Relaxed structures: Fm-3m Ag(111) on Fd-3m MgSc2S4(110)

11 cells of Ag(111) on 1 of MgSc2S4(110), with [2-31] along [1-10]; the film is strained by +3.6% and −2.8% in the plane and −0.1% along its normal. The learned potential PET-MAD placed the film on the substrate, for up to three pairs of terminations. DFT then relaxed up to 6 Å on each side of the interface, with the rest of the substrate held and the rest of the film rigid, and the same atoms of each slab alone.

The interface (55 Ag, 10 Mg, 40 S and 20 Sc atoms), relaxed in r2SCAN+rVV10:
125
Lattice="7.5195 0 0 0 10.6342 0 0 0 43.2" pbc="T T F"
S 3.776 6.367 6.661
S 3.757 1.553 6.997
Sc 3.76 4.106 7.181
Mg 3.76 7.926 8.491
S 1.801 9.395 8.737
S 5.714 9.401 8.742
Sc 2.06 1.17 8.839
Sc 5.458 1.175 8.839
S 1.918 3.827 8.793
S 5.599 3.829 8.799
Mg -0.001 5.178 9.065
S 0.001 1.29 10.391
Sc 0 9.346 10.504
S 3.757 1.477 10.611
Sc 3.76 4.069 10.69
S 3.759 6.582 10.713
S 7.518 6.778 10.751
Mg 3.76 0 12.501
Mg 0 2.659 12.501
S 1.991 4.066 12.501
S 5.529 4.066 12.501
Sc 1.88 6.646 12.501
Sc 5.64 6.646 12.501
S 1.769 9.226 12.501
S 5.751 9.226 12.501
S 3.76 6.568 14.27
S 0 6.725 14.27
Sc 3.76 3.988 14.381
Sc 0 9.305 14.381
S 0 1.251 14.492
S 3.76 1.408 14.492
Sc 1.88 1.329 16.261
Sc 5.64 1.329 16.261
S 1.991 3.909 16.261
S 5.529 3.909 16.261
Mg 0 5.317 16.261
Mg 3.76 7.976 16.261
S 1.769 9.383 16.261
S 5.751 9.383 16.261
S 0 1.251 18.03
S 3.76 1.408 18.03
Sc 3.76 3.988 18.141
Sc 0 9.305 18.141
S 3.76 6.568 18.252
S 0 6.725 18.252
S 1.958 4.075 19.941
S 5.553 4.076 19.941
Mg 3.764 10.48 19.881
Mg 7.515 2.631 20.036
Sc 1.86 6.665 20.036
Sc 5.66 6.667 20.037
S 1.724 9.202 20.086
S 5.807 9.206 20.096
Sc 3.751 4.01 21.707
S 3.744 1.38 21.8
S 3.76 6.564 21.756
S 0.003 6.662 21.906
S 0.014 1.16 21.993
Sc 0.019 9.195 22.127
Sc 5.536 1.24 23.514
S 5.661 3.823 23.46
S 1.872 3.855 23.522
Sc 1.98 1.27 23.56
Mg 3.778 8.2 23.627
S 5.825 9.442 23.998
S 1.747 9.469 24.009
Mg 7.485 5.424 24.185
Sc 3.796 4.037 25.046
S 3.793 1.496 25.283
S 3.787 6.481 25.371
Ag 5.858 6.007 26.92
Ag 0.94 6.962 26.921
Ag 6.468 8.944 26.946
Ag 0.301 4.108 26.972
Ag 1.633 9.898 26.95
Ag 7.176 1.227 27.129
Ag 4.442 0.177 27.32
Ag 2.3 2.232 27.278
Ag 3.694 8.052 27.307
Ag 5.17 3.175 27.373
Ag 2.94 5.061 27.476
Ag 7.518 5.742 29.43
Ag 0.65 8.621 29.374
Ag 1.329 0.844 29.505
Ag 5.475 7.669 29.464
Ag 3.357 9.6 29.548
Ag 6.139 10.543 29.508
Ag 4.07 1.85 29.591
Ag 6.835 2.811 29.552
Ag 1.987 3.751 29.611
Ag 4.81 4.837 29.559
Ag 2.686 6.744 29.613
Ag 3.05 0.582 31.869
Ag 5.784 1.549 31.869
Ag 0.999 2.516 31.869
Ag 3.733 3.482 31.869
Ag 6.468 4.449 31.869
Ag 1.682 5.416 31.869
Ag 4.417 6.383 31.869
Ag 7.151 7.349 31.869
Ag 2.366 8.316 31.869
Ag 5.1 9.283 31.869
Ag 0.315 10.25 31.869
Ag 4.722 0.274 34.2
Ag 7.456 1.241 34.2
Ag 2.671 2.208 34.2
Ag 5.406 3.175 34.2
Ag 0.621 4.141 34.2
Ag 3.355 5.108 34.2
Ag 6.089 6.075 34.2
Ag 1.304 7.042 34.2
Ag 4.038 8.008 34.2
Ag 6.773 8.975 34.2
Ag 1.988 9.942 34.2
Ag 1.597 0.94 36.55
Ag 4.332 1.907 36.55
Ag 7.066 2.874 36.55
Ag 2.281 3.841 36.55
Ag 5.015 4.807 36.55
Ag 0.23 5.774 36.55
Ag 2.965 6.741 36.55
Ag 5.699 7.708 36.55
Ag 0.914 8.674 36.55
Ag 3.648 9.641 36.55
Ag 6.383 10.608 36.55

The slab of Fd-3m MgSc2S4(110) alone (10 Mg, 40 S and 20 Sc atoms), relaxed in r2SCAN+rVV10:
70
Lattice="7.5195 0 0 0 10.6342 0 0 0 33.6" pbc="T T F"
S 3.776 6.367 7.205
S 3.757 1.553 7.541
Sc 3.76 4.106 7.725
Mg 3.76 7.926 9.035
S 1.918 3.827 9.337
S 5.599 3.829 9.342
S 1.801 9.395 9.28
S 5.714 9.401 9.286
Sc 2.06 1.17 9.383
Sc 5.458 1.175 9.383
Mg -0.001 5.178 9.609
S 0.001 1.29 10.935
Sc 0 9.346 11.048
S 3.757 1.477 11.155
Sc 3.76 4.069 11.234
S 3.759 6.582 11.257
S 7.518 6.778 11.295
Mg 3.76 0 13.045
Mg 0 2.659 13.045
S 1.991 4.066 13.045
S 5.529 4.066 13.045
Sc 1.88 6.646 13.045
Sc 5.64 6.646 13.045
S 1.769 9.226 13.045
S 5.751 9.226 13.045
S 3.76 6.568 14.814
S 0 6.725 14.814
Sc 3.76 3.988 14.925
Sc 0 9.305 14.925
S 0 1.251 15.036
S 3.76 1.408 15.036
Sc 1.88 1.329 16.805
Sc 5.64 1.329 16.805
S 1.991 3.909 16.805
S 5.529 3.909 16.805
Mg 0 5.317 16.805
Mg 3.76 7.976 16.805
S 1.769 9.383 16.805
S 5.751 9.383 16.805
S 0 1.251 18.574
S 3.76 1.408 18.574
Sc 3.76 3.988 18.685
Sc 0 9.305 18.685
S 3.76 6.568 18.796
S 0 6.725 18.796
S 1.966 4.073 20.544
S 5.555 4.072 20.543
Mg 3.76 10.513 20.484
Mg 0.001 2.584 20.615
Sc 1.893 6.692 20.558
Sc 5.627 6.691 20.557
S 1.724 9.229 20.582
S 5.796 9.229 20.582
Sc 3.76 4.035 22.327
S 3.76 6.566 22.345
S 0 6.757 22.308
S 3.76 1.415 22.398
Sc 0.001 9.314 22.634
S 0.002 1.26 22.706
Mg 0.001 5.118 23.96
Sc 2.089 1.147 24.213
Sc 5.432 1.147 24.212
S 1.936 3.792 24.23
S 5.586 3.792 24.229
S 1.807 9.376 24.357
S 5.714 9.376 24.356
Mg 3.761 7.886 24.573
Sc 3.762 4.077 25.858
S 3.761 1.515 26.055
S 3.763 6.328 26.405

The strained slab of Fm-3m Ag(111) alone (55 Ag atoms), relaxed in r2SCAN+rVV10:
55
Lattice="7.5195 0 0 0 10.6342 0 0 0 22.4" pbc="T T F"
Ag 4.457 0.24 6.518
Ag 7.192 1.209 6.517
Ag 2.406 2.175 6.515
Ag 5.141 3.141 6.516
Ag 0.355 4.108 6.518
Ag 3.09 5.074 6.519
Ag 5.824 6.042 6.517
Ag 1.039 7.008 6.517
Ag 3.773 7.974 6.518
Ag 6.508 8.942 6.517
Ag 1.722 9.909 6.516
Ag 1.34 0.904 8.867
Ag 4.074 1.871 8.867
Ag 6.809 2.837 8.868
Ag 2.023 3.805 8.869
Ag 4.758 4.77 8.869
Ag 7.492 5.737 8.867
Ag 2.706 6.705 8.867
Ag 5.441 7.67 8.869
Ag 0.656 8.637 8.868
Ag 3.391 9.604 8.867
Ag 6.125 10.57 8.867
Ag 3.011 0.6 11.203
Ag 5.746 1.567 11.203
Ag 0.96 2.533 11.203
Ag 3.695 3.5 11.203
Ag 6.429 4.467 11.203
Ag 1.644 5.434 11.203
Ag 4.378 6.4 11.203
Ag 7.113 7.367 11.203
Ag 2.328 8.334 11.203
Ag 5.062 9.301 11.203
Ag 0.277 10.267 11.203
Ag 4.684 0.292 13.535
Ag 7.418 1.259 13.535
Ag 2.633 2.226 13.535
Ag 5.367 3.192 13.535
Ag 0.582 4.159 13.535
Ag 3.317 5.126 13.535
Ag 6.051 6.093 13.535
Ag 1.266 7.059 13.535
Ag 4 8.026 13.535
Ag 6.734 8.993 13.535
Ag 1.949 9.96 13.535
Ag 1.559 0.958 15.885
Ag 4.293 1.925 15.885
Ag 7.028 2.892 15.885
Ag 2.243 3.858 15.885
Ag 4.977 4.825 15.885
Ag 0.192 5.792 15.885
Ag 2.926 6.759 15.885
Ag 5.661 7.725 15.885
Ag 0.875 8.692 15.885
Ag 3.61 9.659 15.885
Ag 6.344 10.626 15.885
